Relaxed structures: P63/mmc V2AlC(0001) on R-3c InF3(0001)

6 cells of V2AlC(0001) on 2 of InF3(0001), with [1-100] along [11-20]; the film is strained by +1.9% and +1.9% in the plane and −1.2% along its normal. The learned potential PET-MAD placed the film on the substrate, for up to three pairs of terminations. DFT then relaxed up to 6 Å on each side of the interface, with the rest of the substrate held and the rest of the film rigid, and the same atoms of each slab alone.

The strained slab of P63/mmc V2AlC(0001) alone (12 Al, 12 C and 24 V atoms), relaxed in r2SCAN+rVV10:
48
Lattice="-2.5413 4.4017 0 -7.6241 -4.4017 0 0 0 24" pbc="T T F"
V -5.897 -1.586 6.583
V -8.438 -0.119 6.583
V -3.355 -0.119 6.583
V -5.897 1.349 6.583
V -0.814 1.349 6.583
V -3.355 2.816 6.583
C -7.59 -1.587 7.59
C -5.049 -0.119 7.59
C -7.59 1.348 7.59
C -2.507 1.348 7.59
C -5.049 2.815 7.59
C -2.507 4.282 7.59
V -6.743 -3.053 8.722
V -4.202 -1.586 8.722
V -6.743 -0.118 8.722
V -1.661 -0.118 8.722
V -4.202 1.349 8.722
V -1.661 2.816 8.722
Al -5.896 -1.585 10.875
Al -8.438 -0.118 10.875
Al -3.355 -0.118 10.875
Al -5.896 1.349 10.875
Al -0.814 1.349 10.875
Al -3.355 2.816 10.875
V -6.743 -3.053 13.008
V -4.202 -1.586 13.008
V -6.743 -0.119 13.008
V -1.661 -0.119 13.008
V -4.202 1.349 13.008
V -1.661 2.816 13.008
C -7.59 -1.586 14.115
C -5.048 -0.119 14.115
C -7.59 1.349 14.115
C -2.507 1.349 14.115
C -5.048 2.816 14.115
C -2.507 4.283 14.115
V -5.896 -1.584 15.216
V -8.437 -0.116 15.216
V -3.354 -0.116 15.216
V -5.896 1.351 15.216
V -0.813 1.351 15.216
V -3.354 2.818 15.216
Al -6.734 -3.047 17.402
Al -4.193 -1.579 17.402
Al -6.734 -0.112 17.402
Al -1.651 -0.112 17.402
Al -4.193 1.355 17.402
Al -1.651 2.822 17.402

The interface (12 Al, 12 C, 48 F, 16 In and 24 V atoms), relaxed in r2SCAN+rVV10:
112
Lattice="-2.5413 4.4017 0 -7.6241 -4.4017 0 0 0 43.2" pbc="T T F"
F -7.574 -0.059 6.5
F -2.084 1.088 6.602
F -2.796 3.577 6.606
F -5.333 1.786 6.739
F -6.876 -2.542 6.759
F -4.351 -0.766 6.916
In -8.661 -1.655 7.352
In -2.245 -0.776 7.45
In -4.901 -2.673 7.506
F -8.604 -0.086 8.852
F -5.869 -1.537 9.04
F -0.878 1.467 9.011
F -3.448 3.019 8.999
F -3.274 -0.027 9.146
F -6.116 1.396 9.118
In -5.061 -0.015 10.224
In -0.014 0.021 10.269
F -6.756 -2.97 11.472
F -4.277 -1.467 11.472
F -6.756 0.036 11.472
F -1.673 0.036 11.472
F -4.215 1.431 11.472
F -1.736 2.934 11.472
In -5.083 -2.934 12.707
In -2.541 1.467 12.707
F -5.951 -1.503 13.942
F -8.43 0 13.942
F -3.347 0 13.942
F -5.951 1.503 13.942
F -0.868 1.503 13.942
F -3.409 2.898 13.942
In -7.624 -1.467 15.177
In -2.541 -1.467 15.177
F -6.819 -2.934 16.412
F -9.297 -1.431 16.412
F -4.215 -1.431 16.412
F -6.756 -0.036 16.412
F -1.673 -0.036 16.412
F -4.277 1.467 16.412
In -5.083 0 17.647
In 0 0 17.647
F -5.888 -1.467 18.882
F -8.492 0.036 18.882
F -3.409 0.036 18.882
F -5.951 1.431 18.882
F -0.868 1.431 18.882
F -3.347 2.934 18.882
In -5.092 -2.919 20.122
In -2.528 1.458 20.09
F -1.587 -0.099 21.134
F -6.884 -0.087 21.183
F -6.807 -3.052 21.284
F -4.271 1.356 21.31
F -4.144 -1.699 21.663
F -1.907 2.655 21.705
In -4.7 2.936 22.546
In -7.643 -1.602 22.658
F -3.151 0.123 23.363
In -5.254 -0.572 23.669
F -5.976 1.756 24.234
F -3.588 2.714 24.322
F -8.875 -0.655 24.373
F -0.898 1.194 24.356
F -5.887 -2.767 24.818
Al -8.736 -0.095 26.016
Al -3.792 -0.19 26.148
Al -6.113 1.323 26.058
Al -1.137 1.289 26.076
Al -3.632 2.74 26.108
Al -6.14 -1.654 26.203
V -7.075 -3.134 28.127
V -7.05 -0.165 28.105
V -1.997 -0.204 28.107
V -1.98 2.739 28.103
V -4.51 -1.664 28.172
V -4.521 1.281 28.153
C -7.909 -1.65 29.21
C -7.917 1.271 29.239
C -2.82 1.279 29.226
C -2.835 4.205 29.215
C -5.371 -0.188 29.253
C -5.361 2.75 29.253
V -6.227 -1.655 30.334
V -8.758 -0.196 30.323
V -3.667 -0.18 30.346
V -6.219 1.275 30.346
V -1.134 1.278 30.323
V -3.667 2.751 30.331
Al -7.063 -3.124 32.462
Al -4.522 -1.657 32.462
Al -7.063 -0.189 32.462
Al -1.98 -0.189 32.462
Al -4.522 1.278 32.462
Al -1.98 2.745 32.462
V -6.214 -1.658 34.605
V -8.755 -0.191 34.605
V -3.672 -0.191 34.605
V -6.214 1.276 34.605
V -1.131 1.276 34.605
V -3.672 2.744 34.605
C -7.91 -1.66 35.711
C -5.368 -0.193 35.711
C -7.91 1.275 35.711
C -2.827 1.274 35.711
C -5.368 2.742 35.711
C -2.827 4.209 35.711
V -7.065 -3.127 36.739
V -4.524 -1.66 36.739
V -7.065 -0.193 36.739
V -1.982 -0.193 36.739
V -4.524 1.275 36.739
V -1.982 2.742 36.739

The strained slab of P63/mmc V2AlC(0001) alone (12 Al, 12 C and 24 V atoms), relaxed in r2SCAN+rVV10:
48
Lattice="-2.5413 4.4017 0 -7.6241 -4.4017 0 0 0 24" pbc="T T F"
Al -6.201 -1.651 6.671
Al -8.742 -0.184 6.671
Al -3.66 -0.184 6.671
Al -6.201 1.283 6.671
Al -1.118 1.283 6.671
Al -3.66 2.75 6.671
V -7.048 -3.121 8.801
V -4.506 -1.654 8.801
V -7.048 -0.187 8.801
V -1.965 -0.186 8.801
V -4.506 1.281 8.801
V -1.965 2.748 8.801
C -7.895 -1.654 9.9
C -5.353 -0.187 9.9
C -7.895 1.28 9.9
C -2.812 1.281 9.9
C -5.353 2.748 9.9
C -2.812 4.215 9.9
V -6.199 -1.656 10.994
V -8.741 -0.189 10.994
V -3.658 -0.189 10.994
V -6.2 1.278 10.994
V -1.117 1.278 10.994
V -3.658 2.746 10.994
Al -7.048 -3.122 13.124
Al -4.506 -1.655 13.124
Al -7.048 -0.188 13.124
Al -1.965 -0.188 13.124
Al -4.506 1.28 13.124
Al -1.965 2.747 13.124
V -6.199 -1.656 15.266
V -8.74 -0.189 15.266
V -3.657 -0.189 15.266
V -6.199 1.278 15.266
V -1.116 1.278 15.266
V -3.657 2.745 15.266
C -7.894 -1.658 16.372
C -5.353 -0.191 16.372
C -7.894 1.276 16.372
C -2.812 1.276 16.372
C -5.353 2.744 16.372
C -2.812 4.211 16.372
V -7.05 -3.125 17.401
V -4.508 -1.658 17.401
V -7.05 -0.191 17.401
V -1.967 -0.191 17.401
V -4.508 1.276 17.401
V -1.967 2.744 17.401
